Relaxed structures from a DFT study of the aqueous equilibrium [Ru(H2O)6]²⁺ + C2O4²⁻ ⇌ [Ru(C2O4)(H2O)4] + 2 H2O; ligand, in any protonation state: oxalate

They can include metastable forms and fragments. Learned potentials proposed many of the starting structures.

A dissolved species (2 C, 8 H, 8 O and 1 Ru atoms, singlet), relaxed in B3LYP-D4 in a continuum of water:
19
pbc="F F F"
Ru 0.066 0.06 0.282
O -0.441 0.876 -1.559
C -0.125 0.162 -2.575
O -0.342 0.469 -3.755
C 0.587 -1.19 -2.244
O 0.779 -1.416 -0.997
O 0.921 -1.95 -3.164
O -0.675 1.688 1.507
O -1.806 -0.973 0.367
O 1.961 1.06 0.183
O 0.679 -0.895 2.134
H -1.101 1.407 2.334
H -1.336 2.241 1.06
H -2.574 -0.377 0.374
H -1.944 -1.55 -0.404
H 2.672 0.578 0.638
H 1.947 1.938 0.601
H 0.486 -0.376 2.933
H 0.247 -1.752 2.284

A dissolved species (2 C, 10 H, 9 O and 1 Ru atoms, singlet), relaxed in B3LYP-D4 in a continuum of water:
22
pbc="F F F"
Ru -0.457 -0.111 -0.44
O 0.846 1.156 2.821
C 1.608 0.5 2.061
O 2.581 0.961 1.404
C 1.303 -1.001 1.898
O 0.499 -1.337 0.962
O 1.845 -1.807 2.678
O 1.286 1.009 -0.97
O -1.517 1.039 -1.928
O -1.138 1.345 0.973
O -2.236 -1.219 0.006
O 0.087 -1.618 -1.862
H 0.627 -1.292 -2.602
H -2.898 -0.685 0.476
H -0.927 1.547 -2.509
H -1.183 2.238 0.594
H 1.931 1.038 -0.219
H 1.768 0.611 -1.713
H -2.058 0.5 -2.529
H -2.057 -1.97 0.597
H 0.621 -2.319 -1.451
H -0.533 1.414 1.752

A dissolved species (2 C, 8 H, 8 O and 1 Ru atoms, singlet), relaxed in B3LYP-D4 in a continuum of water:
19
pbc="F F F"
Ru 0.14 0.173 0.064
O 0.145 -1.874 -0.293
C -0.984 -2.365 -0.647
O -1.191 -3.558 -0.908
C -2.159 -1.336 -0.741
O -1.85 -0.126 -0.455
O -3.288 -1.722 -1.074
O 2.223 0.357 0.641
O 0.027 2.32 0.354
O -0.368 -0.214 2.11
O 0.603 0.502 -2.003
H 2.664 1.148 0.289
H 2.773 -0.388 0.348
H -0.874 2.642 0.522
H 0.554 2.65 1.101
H -0.941 0.467 2.501
H 0.409 -0.251 2.693
H 0.654 1.444 -2.238
H 1.463 0.131 -2.263

A dissolved species (2 C, 8 H, 8 O and 1 Ru atoms, singlet), relaxed in B3LYP-D4 in a continuum of water:
19
pbc="F F F"
Ru 0.039 0.042 0.196
O 0.269 1.028 -1.619
C -0.466 0.587 -2.572
O -0.48 1.036 -3.726
C -1.399 -0.611 -2.196
O -1.313 -1.011 -0.981
O -2.147 -1.1 -3.054
O -0.32 -1.079 2.02
O 1.575 -1.332 -0.393
O -1.507 1.439 0.702
O 1.437 1.239 1.342
H -0.367 -0.532 2.821
H 0.367 -1.741 2.209
H 2.396 -1.243 0.119
H 1.317 -2.264 -0.297
H -1.182 2.184 1.234
H -2.229 1.053 1.227
H 2.22 1.517 0.839
H 1.789 0.786 2.127

A dissolved species (2 C, 8 H, 8 O and 1 Ru atoms, singlet), relaxed in B3LYP-D4 in a continuum of water:
19
pbc="F F F"
Ru 0.074 -0.045 -0.316
O 0.972 -0.657 1.456
C 0.272 -0.467 2.513
O 0.63 -0.752 3.664
C -1.135 0.173 2.275
O -1.416 0.433 1.051
O -1.883 0.389 3.238
O 1.672 -0.629 -1.659
O -0.756 -2.011 -0.541
O 0.874 1.925 -0.074
O -0.912 0.626 -2.129
H -1.802 0.258 -2.252
H 1.836 1.937 0.069
H 2.565 -0.445 -1.324
H -0.376 -2.505 -1.287
H 1.629 -0.182 -2.521
H 0.501 2.374 0.704
H -1.031 1.589 -2.165
H -1.714 -2.01 -0.7

A dissolved species (2 C, 8 H, 8 O and 1 Ru atoms, singlet), relaxed in B3LYP-D4 in a continuum of water:
19
pbc="F F F"
Ru -0.029 -0.225 -0.046
O 1.427 1.229 -0.34
C 0.98 2.422 -0.477
O 1.682 3.428 -0.655
C -0.575 2.565 -0.405
O -1.095 3.683 -0.528
O -1.217 1.472 -0.219
O 0.1 0.123 2.065
O 1.321 -1.917 0.075
O -1.65 -1.642 0.205
O -0.155 -0.488 -2.17
H 0.823 -0.368 2.491
H -0.701 -0.144 2.547
H 2.179 -1.696 0.472
H 0.988 -2.664 0.599
H -1.391 -2.492 0.599
H -2.367 -1.313 0.771
H 0.608 -0.965 -2.539
H -0.93 -1.006 -2.444

A dissolved species with 12 outer waters (2 C, 32 H, 20 O and 1 Ru atoms, singlet), relaxed in B3LYP-D4 in a continuum of water:
55
pbc="F F F"
Ru -0.219 -0.81 0.094
O 0.547 -0.034 -1.684
C 1.181 -0.871 -2.416
O 1.825 -0.581 -3.436
C 1.09 -2.359 -1.955
O 0.462 -2.541 -0.85
O 1.583 -3.252 -2.653
O -0.868 1.062 0.967
O -2.141 -1.052 -0.838
O 1.743 -0.518 0.908
O -0.923 -1.761 1.905
H -1.025 0.974 1.934
H -1.693 1.388 0.534
H -2.702 -1.665 -0.31
H -2.602 -0.184 -0.866
H 1.825 -0.768 1.865
H 1.919 0.452 0.872
H -0.961 -1.117 2.643
H -1.824 -2.14 1.768
O 1.606 2.227 0.816
H 1.789 2.718 -0.02
H 0.651 1.994 0.77
O 1.797 3.504 -1.606
H 2.126 3.006 -2.402
H 2.149 4.403 -1.691
O -1.186 -4.633 -0.215
H -0.533 -3.946 -0.496
H -1.418 -5.107 -1.027
O -3.057 -2.989 0.839
H -3.889 -3.395 1.122
H -2.491 -3.711 0.456
O 1.496 2.218 3.577
H 1.317 3.095 3.949
H 1.634 2.37 2.614
O 2.448 2.097 -3.851
H 2.253 1.147 -3.672
H 1.676 2.388 -4.385
O -0.67 2.304 -2.354
H -0.216 1.439 -2.201
H -0.021 2.949 -2.002
O -2.798 1.633 -0.811
H -2.122 2.015 -1.43
H -3.575 2.21 -0.846
O -0.042 2.716 -5.024
H -0.218 3.641 -5.252
H -0.389 2.607 -4.106
O -0.576 0.46 3.635
H -1.174 0.649 4.374
H 0.148 1.141 3.689
O 1.87 -1.246 3.531
H 1.618 -2.186 3.382
H 1.041 -0.815 3.809
O 0.894 -3.702 2.672
H 0.487 -4.302 3.313
H 0.16 -3.126 2.358
